Relaxed surfaces of Mn2Co3Ga (Immm)

Miller indices refer to the conventional cell with roughly a = 4.0 Å, b = 5.7 Å, c = 12.1 Å. A slab's termination, or an adsorbate's site, needn't be the most stable one. Unless it was free, the lattice is the bulk crystal's, which may come from another functional.

A (001) slab with N added as an adsorbate (24 Co, 8 Ga, 16 Mn and 1 N atoms, net moment 68.4 μB), relaxed in RPBE with the first 32 atoms held:
49
Lattice="4.0694 5.7684 0 -4.0694 5.7684 0 0 0 24.5123" pbc="T T F"
Ga -2.035 2.884 5.83
Ga 2.035 2.884 5.83
Mn -2.035 5.768 5.897
Mn 2.035 5.768 5.897
Co 0 1.478 6.02
Co 0 4.29 6.02
Co 0 7.247 6.02
Co 0 10.059 6.02
Mn 0 0 7.916
Mn 0 5.768 7.916
Mn 0 2.884 7.966
Co -2.035 4.36 7.956
Co 2.035 4.36 7.956
Co -2.035 7.177 7.956
Co 2.035 7.177 7.956
Mn 0 8.653 7.966
Co 0 1.406 9.948
Co 0 4.362 9.948
Co 0 7.175 9.948
Co 0 10.131 9.948
Ga -2.035 2.884 9.986
Ga 2.035 2.884 9.986
Mn -2.035 5.768 10.01
Mn 2.035 5.768 10.01
Ga 0 0 12.027
Mn 0 2.884 12.003
Ga 0 5.768 12.027
Mn 0 8.653 12.003
Co -2.035 4.29 12.065
Co 2.035 4.29 12.065
Co -2.035 7.247 12.065
Co 2.035 7.247 12.065
Mn -2.035 5.733 14.019
Mn 2.035 5.804 14.019
Co 0.005 1.469 14.078
Mn -2.035 2.884 14.093
Mn 2.035 2.884 14.101
Co 0.005 4.299 14.078
Co -0.005 7.238 14.078
Co -0.005 10.068 14.078
Co -2.035 4.326 15.991
Co 2.035 4.575 16.047
Co -2.035 6.962 16.047
Co 2.035 7.211 15.991
Ga 0 0 16.198
Mn 0.028 2.884 16.163
Ga 0 5.768 16.198
Mn -0.028 8.653 16.163
N 2.035 2.884 16.509

A (001) slab (24 Co, 8 Ga and 16 Mn atoms, net moment 69 μB), relaxed in RPBE with the first 32 atoms held:
48
Lattice="4.0694 5.7684 0 -4.0694 5.7684 0 0 0 24.5123" pbc="T T F"
Ga -2.035 2.884 5.83
Ga 2.035 2.884 5.83
Mn -2.035 5.768 5.897
Mn 2.035 5.768 5.897
Co 0 1.478 6.02
Co 0 4.29 6.02
Co 0 7.247 6.02
Co 0 10.059 6.02
Mn 0 0 7.916
Mn 0 5.768 7.916
Mn 0 2.884 7.966
Co -2.035 4.36 7.956
Co 2.035 4.36 7.956
Co -2.035 7.177 7.956
Co 2.035 7.177 7.956
Mn 0 8.653 7.966
Co 0 1.406 9.948
Co 0 4.362 9.948
Co 0 7.175 9.948
Co 0 10.131 9.948
Ga -2.035 2.884 9.986
Ga 2.035 2.884 9.986
Mn -2.035 5.768 10.01
Mn 2.035 5.768 10.01
Ga 0 0 12.027
Mn 0 2.884 12.003
Ga 0 5.768 12.027
Mn 0 8.653 12.003
Co -2.035 4.29 12.065
Co 2.035 4.29 12.065
Co -2.035 7.247 12.065
Co 2.035 7.247 12.065
Mn -2.035 5.768 14.045
Mn 2.035 5.769 14.045
Co 0 1.478 14.054
Mn -2.035 2.884 14.097
Mn 2.035 2.884 14.097
Co 0 4.29 14.054
Co 0 7.247 14.054
Co 0 10.058 14.054
Co -2.035 4.369 15.992
Co 2.035 4.363 15.993
Co -2.035 7.173 15.993
Co 2.035 7.168 15.992
Mn -0.005 2.884 16.12
Mn 0.005 8.653 16.12
Ga 0 0 16.168
Ga 0 5.768 16.168
